Relaxed surfaces of Ga3Al2AsO10 (R-3)

Miller indices refer to the conventional cell with roughly a = 4.9 Å, c = 46.8 Å. A slab's termination, or an adsorbate's site, needn't be the most stable one. Unless it was free, the lattice is the bulk crystal's, which may come from another functional.

A (0001) slab (4 Al, 2 As, 6 Ga and 20 O atoms), relaxed in r2SCAN+rVV10 with the first 18 atoms held:
32
Lattice="4.8766 0 0 -2.4383 4.2232 0 0 0 29.5577" pbc="T T F"
O -0.811 1.561 11.39
O 1.492 2.74 11.39
O -0.681 4.145 11.39
Ga 0 0 12.198
Ga 0 2.815 12.841
O 0.737 1.277 13.649
O -1.701 2.947 13.649
O 0.964 4.223 13.649
Ga 2.438 1.408 14.494
Ga 0 0 15.064
O 1.702 0.131 15.909
O 3.913 1.408 15.909
O 1.701 2.684 15.909
Ga 0 2.815 16.717
Ga 2.438 1.408 17.36
O 0.681 1.486 18.168
O -1.492 2.891 18.168
O 0.811 4.07 18.168
O 0 0 6.959
As 0 0 8.545
O 3.275 0.034 9.32
O 0.83 1.37 9.32
O 3.21 2.819 9.32
Al 0 2.815 10.171
Al 2.438 1.408 10.444
Al 0 0 19.114
Al 0 2.815 19.387
O 1.608 0.038 20.238
O 4.04 1.374 20.238
O 1.667 2.812 20.238
As 2.438 1.408 21.012
O 2.438 1.408 22.599

A (0001) slab (8 Al, 4 As, 12 Ga and 40 O atoms), relaxed in r2SCAN+rVV10 with the first 34 atoms held:
64
Lattice="4.8766 0 0 -2.4383 4.2232 0 0 0 45.0694" pbc="T T F"
Ga 2.438 1.408 14.494
Ga 0 0 15.064
O 1.702 0.131 15.909
O 3.913 1.408 15.909
O 1.701 2.684 15.909
Ga 0 2.815 16.717
Ga 2.438 1.408 17.36
O 0.681 1.486 18.168
O -1.492 2.891 18.168
O 0.811 4.07 18.168
Al 0 0 19.1
Al 0 2.815 19.401
O 1.603 0.055 20.224
O 4.027 1.361 20.224
O 1.685 2.807 20.224
As 2.438 1.408 20.994
O 0 2.815 22.482
O 2.438 1.408 22.588
As 0 2.815 24.076
O 0.754 1.416 24.845
O -1.589 2.863 24.845
O 0.835 4.168 24.845
Al 2.438 1.408 25.668
Al 0 0 25.97
O 1.627 0.153 26.901
O 3.93 1.333 26.901
O 1.757 2.737 26.901
Ga 0 2.815 27.71
Ga 2.438 1.408 28.353
O 0.738 1.539 29.161
O -1.474 2.815 29.161
O 0.737 4.093 29.161
Ga 0 0 30.006
Ga 0 2.815 30.576
O 0 0 6.958
As 0 0 8.544
O 3.275 0.033 9.318
O 0.83 1.371 9.318
O 3.211 2.819 9.318
Al 0 2.815 10.171
Al 2.438 1.408 10.44
O -0.813 1.558 11.388
O 1.495 2.741 11.388
O -0.683 4.148 11.388
Ga 0 0 12.195
Ga 0 2.815 12.844
O 0.736 1.277 13.649
O -1.701 2.947 13.649
O 0.964 4.222 13.649
O 1.474 0.001 31.42
O 4.139 1.276 31.42
O 1.702 2.946 31.42
Ga 2.438 1.408 32.226
Ga 0 0 32.874
O 3.121 0.075 33.682
O 0.943 1.483 33.682
O 3.251 2.665 33.682
Al 0 2.815 34.629
Al 2.438 1.408 34.898
O -0.772 1.404 35.751
O 1.609 2.852 35.751
O -0.836 4.19 35.751
As 0 0 36.525
O 0 0 38.112
